Relaxed structures: Im-3m W(100) on P42/nmc HfO2(001)

5 cells of W(100) on 4 of HfO2(001), with [012] along [100]; the film is strained by +0.9% and +0.9% in the plane and −0.6% along its normal. The learned potential PET-MAD placed the film on the substrate, for up to three pairs of terminations. DFT then relaxed up to 6 Å on each side of the interface, with the rest of the substrate held and the rest of the film rigid, and the same atoms of each slab alone.

The interface (Hf28O56W40), relaxed in r2SCAN+rVV10:
124
Lattice="7.1284 0 0 0 7.1284 0 0 0 43.2" pbc="T T F"
O 1.755 0.008 6.566
O 5.319 0.008 6.566
O 1.755 3.572 6.566
O 5.319 3.572 6.566
Hf 1.76 1.789 7.51
Hf 5.324 1.789 7.51
Hf 1.76 5.354 7.51
Hf 5.324 5.354 7.51
O 3.543 1.791 8.444
O 7.107 1.791 8.444
O 3.543 5.355 8.444
O 7.107 5.355 8.444
O 1.761 0.007 9.175
O 5.325 0.007 9.175
O 1.761 3.571 9.175
O 5.325 3.571 9.175
Hf 3.541 0.001 10.148
Hf 7.105 0.001 10.148
Hf 3.541 3.565 10.148
Hf 7.105 3.565 10.148
O 3.56 1.783 11.147
O 7.124 1.783 11.147
O 3.56 5.347 11.147
O 7.124 5.347 11.147
O 1.784 0 11.745
O 5.348 0 11.745
O 1.784 3.564 11.745
O 5.348 3.564 11.745
Hf 1.782 1.782 12.758
Hf 5.346 1.782 12.758
Hf 1.782 5.346 12.758
Hf 5.346 5.346 12.758
O 0 1.782 13.797
O 3.564 1.782 13.797
O 0 5.346 13.797
O 3.564 5.346 13.797
O 1.782 0 14.296
O 5.346 0 14.296
O 1.782 3.564 14.296
O 5.346 3.564 14.296
Hf 0 0 15.334
Hf 3.564 0 15.334
Hf 0 3.564 15.334
Hf 3.564 3.564 15.334
O 0 1.782 16.373
O 3.564 1.782 16.373
O 0 5.346 16.373
O 3.564 5.346 16.373
O 1.782 0 16.872
O 5.346 0 16.872
O 1.782 3.564 16.872
O 5.346 3.564 16.872
Hf 1.782 1.782 17.911
Hf 5.346 1.782 17.911
Hf 1.782 5.346 17.911
Hf 5.346 5.346 17.911
O 3.565 1.698 18.902
O 7.116 1.901 18.947
O 3.558 5.475 18.859
O 0.017 5.243 18.991
O 5.301 3.595 19.427
O 1.705 0.029 19.473
O 1.851 3.526 19.534
O 5.458 7.074 19.557
Hf 7.08 3.532 20.411
Hf 3.526 7.104 20.381
Hf 3.602 3.476 20.552
Hf 0.041 7.038 20.704
O 4.102 1.656 21.33
O 3.589 5.352 21.338
O 0.12 1.828 21.616
O 0.427 5.174 21.635
O 1.976 0.098 22.145
O 5.49 3.655 22.088
O 2.323 3.369 22.276
O 5.824 6.94 22.346
Hf 5.356 1.766 22.96
Hf 2.323 5.291 22.972
Hf 1.628 1.785 23.322
Hf 6.069 5.158 23.37
O 3.575 1.485 23.908
O 4.117 5.494 23.906
O 6.904 1.327 24.275
O 0.785 5.805 24.261
W 6.335 2.742 25.732
W 0.289 0.008 25.816
W 1.339 4.401 25.77
W 3.224 1.464 25.881
W 4.45 5.624 25.885
W 5.244 0.687 27.329
W 3.837 3.559 27.32
W 2.435 6.435 27.333
W 1.062 2.12 27.369
W 6.612 5.015 27.368
W 5.975 2.845 28.914
W 1.699 4.28 28.92
W 0.273 0 28.958
W 3.139 1.417 28.971
W 4.538 5.707 28.975
W 5.271 0.716 30.493
W 0.996 2.14 30.5
W 3.837 3.562 30.492
W 6.681 4.987 30.497
W 2.409 6.411 30.493
W 3.125 1.425 32.091
W 5.976 2.85 32.091
W 1.699 4.276 32.091
W 4.551 5.702 32.091
W 0.274 7.127 32.091
W 5.264 0.712 33.62
W 0.987 2.138 33.62
W 3.838 3.564 33.62
W 6.69 4.989 33.62
W 2.413 6.415 33.62
W 0.276 0 35.267
W 3.128 1.426 35.267
W 5.979 2.852 35.267
W 1.702 4.277 35.267
W 4.553 5.703 35.267
W 5.27 0.711 36.638
W 0.993 2.136 36.638
W 3.844 3.562 36.638
W 6.696 4.988 36.638
W 2.419 6.414 36.638

The strained slab of Im-3m W(100) alone (W40), relaxed in r2SCAN+rVV10:
40
Lattice="7.1284 0 0 0 7.1284 0 0 0 24" pbc="T T F"
W 0.284 0.056 6.648
W 3.135 1.482 6.648
W 5.987 2.907 6.648
W 1.709 4.333 6.648
W 4.561 5.759 6.648
W 5.272 0.77 8.015
W 0.995 2.196 8.015
W 3.847 3.621 8.015
W 6.698 5.047 8.015
W 2.421 6.473 8.015
W 0.282 0.057 9.662
W 3.134 1.483 9.662
W 5.985 2.908 9.662
W 1.708 4.334 9.662
W 4.559 5.76 9.662
W 5.272 0.77 11.191
W 0.995 2.196 11.191
W 3.846 3.621 11.191
W 6.698 5.047 11.191
W 2.421 6.473 11.191
W 0.282 0.057 12.797
W 3.133 1.483 12.797
W 5.985 2.908 12.797
W 1.708 4.334 12.797
W 4.559 5.76 12.797
W 5.272 0.77 14.326
W 0.995 2.196 14.326
W 3.847 3.622 14.326
W 6.698 5.048 14.326
W 2.421 6.473 14.326
W 0.285 0.058 15.973
W 3.136 1.484 15.973
W 5.987 2.91 15.973
W 1.71 4.335 15.973
W 4.562 5.761 15.973
W 5.278 0.769 17.343
W 1.001 2.195 17.343
W 3.853 3.62 17.343
W 6.704 5.046 17.343
W 2.427 6.472 17.343
